Relaxed surfaces of Th3In5Po2 (I4/mmm)

Miller indices refer to the conventional cell with roughly a = 4.5 Å, c = 28.5 Å. A slab's termination, or an adsorbate's site, needn't be the most stable one. Unless it was free, the lattice is the bulk crystal's, which may come from another functional.

A (001) slab (5 In, 2 Po and 3 Th atoms), relaxed in RPBE:
10
Lattice="4.5935 0 0 0 4.5935 0 0 0 27.5614" pbc="T T F"
Po 2.297 2.297 7.713
Th 0 0 8.891
In 2.297 0 11.283
In 0 2.297 11.283
Th 0 0 13.781
In 2.297 2.297 13.781
In 2.297 0 16.278
In 0 2.297 16.278
Th 0 0 18.671
Po 2.297 2.297 19.848

A (001) slab with C added as an adsorbate (1 C, 10 In, 4 Po and 6 Th atoms), relaxed in RPBE with the first 16 atoms held:
21
Lattice="4.5935 4.5935 0 -4.5935 4.5935 0 0 0 27.5614" pbc="T T F"
Po -2.297 2.297 6.463
Po 2.297 2.297 6.463
Th 0 0 7.641
Th 0 4.594 7.641
In 0 2.297 10.033
In -2.297 4.594 10.033
In 2.297 4.594 10.033
In 0 6.89 10.033
Th 0 0 12.531
In -2.297 2.297 12.531
In 2.297 2.297 12.531
Th 0 4.594 12.531
In 0 2.297 15.028
In -2.297 4.594 15.028
In 2.297 4.594 15.028
In 0 6.89 15.028
C -0.443 6.89 17.27
Th -4.53 4.535 17.566
Th 0.063 4.652 17.566
Po -2.239 6.89 18.777
Po -1.927 2.297 18.918

A (001) slab with C added as an adsorbate (1 C, 10 In, 4 Po and 6 Th atoms), relaxed in RPBE with the first 16 atoms held:
21
Lattice="4.5935 4.5935 0 -4.5935 4.5935 0 0 0 27.5614" pbc="T T F"
Po -2.297 2.297 6.463
Po 2.297 2.297 6.463
Th 0 0 7.641
Th 0 4.594 7.641
In 0 2.297 10.033
In -2.297 4.594 10.033
In 2.297 4.594 10.033
In 0 6.89 10.033
Th 0 0 12.531
In -2.297 2.297 12.531
In 2.297 2.297 12.531
Th 0 4.594 12.531
In 0 2.297 15.028
In -2.297 4.594 15.028
In 2.297 4.594 15.028
In 0 6.89 15.028
C 0 2.297 17.27
Th 0 -0.001 17.592
Th 0 4.594 17.592
Po -2.188 6.89 18.826
Po 2.188 6.89 18.826

A (001) slab (10 In, 4 Po and 6 Th atoms), relaxed in RPBE with the first 16 atoms held:
20
Lattice="4.5935 4.5935 0 -4.5935 4.5935 0 0 0 27.5614" pbc="T T F"
Po -2.297 2.297 6.463
Po 2.297 2.297 6.463
Th 0 0 7.641
Th 0 4.594 7.641
In 0 2.297 10.033
In -2.297 4.594 10.033
In 2.297 4.594 10.033
In 0 6.89 10.033
Th 0 0 12.531
In -2.297 2.297 12.531
In 2.297 2.297 12.531
Th 0 4.594 12.531
In 0 2.297 15.028
In -2.297 4.594 15.028
In 2.297 4.594 15.028
In 0 6.89 15.028
Th -4.59 4.59 17.416
Th 0.003 4.597 17.416
Po 2.291 2.297 18.59
Po 2.286 6.89 18.587

A (001) slab with CO added as an adsorbate (1 C, 10 In, 1 O, 4 Po and 6 Th atoms), relaxed in RPBE with the first 16 atoms held:
22
Lattice="4.5935 4.5935 0 -4.5935 4.5935 0 0 0 27.5614" pbc="T T F"
Po -2.297 2.297 6.463
Po 2.297 2.297 6.463
Th 0 0 7.641
Th 0 4.594 7.641
In 0 2.297 10.033
In -2.297 4.594 10.033
In 2.297 4.594 10.033
In 0 6.89 10.033
Th 0 0 12.531
In -2.297 2.297 12.531
In 2.297 2.297 12.531
Th 0 4.594 12.531
In 0 2.297 15.028
In -2.297 4.594 15.028
In 2.297 4.594 15.028
In 0 6.89 15.028
Th 0 4.594 17.427
Th 0.001 0.001 17.469
Po -2.296 2.297 18.59
Po 2.297 2.297 18.59
C 0.01 0.01 20.122
O 0.016 0.016 21.271
